Relaxed structures from a DFT study of the aqueous cleavage of the Si-F bond of Si(SiH3)3-F (a cluster model of silicon after a halogen's etch) by HO2⁻ (keeping its O-O bond); 3 further explicit waters

They can include metastable forms and fragments. Learned potentials proposed many of the starting structures.

The reactants' complex (1 F, 16 H, 5 O and 4 Si atoms, charge -1, singlet), relaxed in B3LYP-D4 in a continuum of water:
26
pbc="F F F"
Si 1.044 -1.947 -1.036
Si -1.219 -1.733 -0.436
Si -2.449 -0.361 -1.89
Si -1.662 -1.433 1.849
F -1.83 -3.273 -0.749
O 1.578 0.895 1.617
O 0.964 1.619 2.731
O -0.316 0.606 0.013
O 2.884 2.692 0.234
O 1.142 2.085 -1.891
H 1.955 -1.507 0.051
H 1.352 -3.371 -1.345
H 1.345 -1.146 -2.251
H -3.507 -1.142 -2.589
H -3.114 0.745 -1.15
H -1.567 0.238 -2.925
H -0.409 -1.241 2.625
H -2.368 -2.618 2.413
H -2.529 -0.244 2.065
H 0.609 0.899 3.28
H -0.991 1.243 0.288
H 0.551 1.528 -1.339
H 3.801 2.388 0.164
H 2.418 2.002 0.813
H 0.481 0.719 0.709
H 1.836 2.358 -1.25

The products' complex (1 F, 16 H, 5 O and 4 Si atoms, charge -1, singlet), relaxed in B3LYP-D4 in a continuum of water:
26
pbc="F F F"
Si -3.222 0.026 -0.189
Si -1.167 -0.188 0.936
Si 0.064 1.812 0.798
Si -1.492 -0.818 3.179
F 2.325 -0.272 -0.771
O -0.414 -1.463 0.083
O 0.902 -1.725 0.655
O 1.298 0.323 -3.068
O 4.074 1.44 0.137
O -0.573 -1.726 -2.737
H -3.932 -1.278 -0.243
H -3.023 0.529 -1.572
H -4.056 1 0.563
H 1.345 1.732 1.541
H -0.776 2.865 1.433
H 0.319 2.201 -0.611
H -2.356 0.196 3.838
H -0.204 -0.894 3.916
H -2.165 -2.142 3.251
H 1.508 -1.147 0.062
H 1.736 0.115 -2.194
H 1.973 0.145 -3.739
H 4.899 1.238 -0.327
H 3.417 0.78 -0.213
H 0.062 -1.009 -2.965
H -0.541 -1.743 -1.76

An intermediate (1 F, 16 H, 5 O and 4 Si atoms, charge -1, singlet), relaxed in B3LYP-D4 in a continuum of water:
26
pbc="F F F"
Si 1.88 -1.135 -0.43
Si -0.442 -1.428 -0.224
Si -1.782 -1.594 -2.149
Si -1.339 -2.048 1.859
F -0.068 -3.229 -0.474
O 0.192 2.036 -1.853
O -0.046 3.325 -1.247
O -0.718 0.399 0.017
O 0.699 1.385 2.077
O 1.883 3.369 0.637
H 2.378 0.263 -0.3
H 2.595 -1.944 0.599
H 2.351 -1.637 -1.754
H -2.749 -2.726 -2.048
H -2.58 -0.369 -2.448
H -0.948 -1.866 -3.357
H -2.042 -0.943 2.576
H -0.267 -2.536 2.776
H -2.316 -3.169 1.729
H 0.702 3.398 -0.59
H -1.647 0.641 0.15
H 1.514 2.655 1.22
H 0.084 1.719 2.747
H 0.122 1.023 1.349
H -0.176 1.399 -1.166
H 2.72 3.012 0.302

An intermediate (1 F, 16 H, 5 O and 4 Si atoms, charge -1, singlet), relaxed in B3LYP-D4 in a continuum of water:
26
pbc="F F F"
Si 0.81 2.262 1.503
Si -0.964 0.749 1.17
Si -2.492 1.069 -0.599
Si -1.37 -0.925 2.774
F -2.02 1.847 2.173
O 0.01 -0.342 0.039
O 1.19 -0.863 0.721
O 1.916 -1.405 -3.223
O 3.09 -0.181 -1.08
O -0.378 -2.109 -1.919
H 1.922 2.14 0.517
H 0.33 3.674 1.423
H 1.425 2.125 2.857
H -2.601 2.52 -0.929
H -2.182 0.362 -1.875
H -3.859 0.631 -0.19
H -0.907 -2.291 2.398
H -2.833 -1.039 3.056
H -0.732 -0.603 4.086
H 1.915 -0.584 0.098
H 1.069 -1.714 -2.809
H 2.382 -2.215 -3.483
H 3.049 0.776 -1.225
H 2.712 -0.587 -1.903
H -1.17 -1.844 -2.411
H -0.313 -1.453 -1.171

An intermediate (1 F, 16 H, 5 O and 4 Si atoms, charge -1, singlet), relaxed in B3LYP-D4 in a continuum of water:
26
pbc="F F F"
Si 1.725 2.257 -0.99
Si 0.264 1.492 0.69
Si -2.033 1.268 0.24
Si 1.161 0.421 2.58
F 0.125 3.054 1.441
O 0.493 -0.439 -0.216
O -0.408 -1.369 0.455
O 1.204 -3.372 0.966
O -0.212 -0.814 -2.774
O -1.874 -2.49 -1.404
H 1.078 3.353 -1.767
H 2.151 1.21 -1.956
H 2.953 2.83 -0.371
H -2.779 0.646 1.369
H -2.338 0.508 -0.998
H -2.618 2.631 0.063
H 1.96 1.407 3.366
H 0.096 -0.075 3.495
H 2.061 -0.716 2.258
H -1.359 -2.057 -0.645
H 0.587 -2.592 0.784
H 1.883 -3.011 1.554
H -0.67 -0.04 -3.137
H 0.259 -0.509 -1.188
H -0.931 -1.433 -2.494
H -2.78 -2.16 -1.319
